Relaxed crystal structures

CuGaGeS4 (I-4), relaxed in HSEsol:
{"group": "I-4", "cell": {"a": 5.314, "c": 9.905}, "sites": [["Cu", "2a", 0, 0, 0], ["Ga", "2b", 0, 0, 0.5], ["Ge", "2c", 0, 0.5, 0.25], ["S", "8g", 0.2484, 0.2488, 0.3689]]}

ZnInGaS4 (P3m1), relaxed in HSEsol:
{"group": "P3m1", "cell": {"a": 3.771, "c": 11.939}, "sites": [["In", "1a", 0, 0, 0.5], ["Ga", "1b", "1/3", "2/3", 0.1835], ["Zn", "1c", "2/3", "1/3", 0.8216], ["S", "1b", "1/3", "2/3", 0.3711], ["S", "1c", "2/3", "1/3", 0.6066], ["S", "1c", "2/3", "1/3", 0.1125], ["S", "1b", "1/3", "2/3", 0.8708]]}

BeGa2S4 (I-4), relaxed in HSEsol:
{"group": "I-4", "cell": {"a": 5.051, "c": 10.241}, "sites": [["Be", "2a", 0, 0, 0], ["Ga", "2b", 0, 0, 0.5], ["Ga", "2c", 0, 0.5, 0.25], ["S", "8g", 0.2744, 0.2534, 0.3758]]}

BeGa2S4 (I-42m), relaxed in HSEsol:
{"group": "I-42m", "cell": {"a": 5.13, "c": 9.982}, "sites": [["Be", "2a", 0, 0, 0], ["Ga", "4d", 0, 0.5, 0.25], ["S", "8i", 0.2443, 0.2443, 0.113]]}

BeGa2S4 (P-42m), relaxed in HSEsol:
{"group": "P-42m", "cell": {"a": 5.104, "c": 4.977}, "sites": [["Be", "1a", 0, 0, 0], ["Ga", "2f", 0.5, 0, 0.5], ["S", "4n", 0.2505, 0.2505, 0.2228]]}

ZnGaBS4 (I-4), relaxed in HSEsol:
{"group": "I-4", "cell": {"a": 4.867, "c": 10.365}, "sites": [["B", "2a", 0, 0, 0], ["Ga", "2b", 0, 0, 0.5], ["Zn", "2c", 0, 0.5, 0.25], ["S", "8g", 0.2989, 0.2648, 0.3826]]}

ZnGaBS4 (I-4), relaxed in HSEsol:
{"group": "I-4", "cell": {"a": 5.315, "c": 9.071}, "sites": [["Zn", "2a", 0, 0, 0], ["Ga", "2b", 0, 0, 0.5], ["B", "2c", 0, 0.5, 0.25], ["S", "8g", 0.2164, 0.2763, 0.3567]]}

BeGaBS4 (P222), relaxed in HSEsol:
{"group": "P222", "cell": {"a": 4.557, "b": 5.036, "c": 4.931}, "sites": [["Be", "1a", 0, 0, 0], ["B", "1f", 0.5, 0, 0.5], ["Ga", "1g", 0, 0.5, 0.5], ["S", "4u", 0.2837, 0.2262, 0.2501]]}

BeGaBS4 (I-4), relaxed in HSEsol:
{"group": "I-4", "cell": {"a": 4.759, "c": 9.933}, "sites": [["B", "2a", 0, 0, 0], ["Be", "2b", 0, 0, 0.5], ["Ga", "2c", 0, 0.5, 0.25], ["S", "8g", 0.2855, 0.2499, 0.3855]]}

BeGaBS4 (I222), relaxed in HSEsol:
{"group": "I222", "cell": {"a": 4.721, "b": 5.112, "c": 10.901}, "sites": [["Be", "2a", 0, 0, 0], ["B", "2b", 0.5, 0, 0], ["Ga", "2d", 0, 0.5, 0], ["S", "8k", 0.2723, 0.2114, 0.1115]]}

BeGaBS4 (P1), relaxed in HSEsol:
{"group": "P1", "cell": {"a": 5.648, "b": 5.648, "c": 6.134, "alpha": 69.63, "beta": 117.88, "gamma": 120.65}, "sites": [["B", "1a", 0, 0, 0], ["Ga", "1a", 0.3951, 0.5869, 0.1671], ["Be", "1a", 0.6014, 0.3444, 0.8379], ["S", "1a", 0.5485, 0.3248, 0.4999], ["S", "1a", 0.2323, 0.323, -0.1369], ["S", "1a", 0.7309, 0.0193, 0.0688], ["S", "1a", 0.9855, 0.655, 0.0759]]}
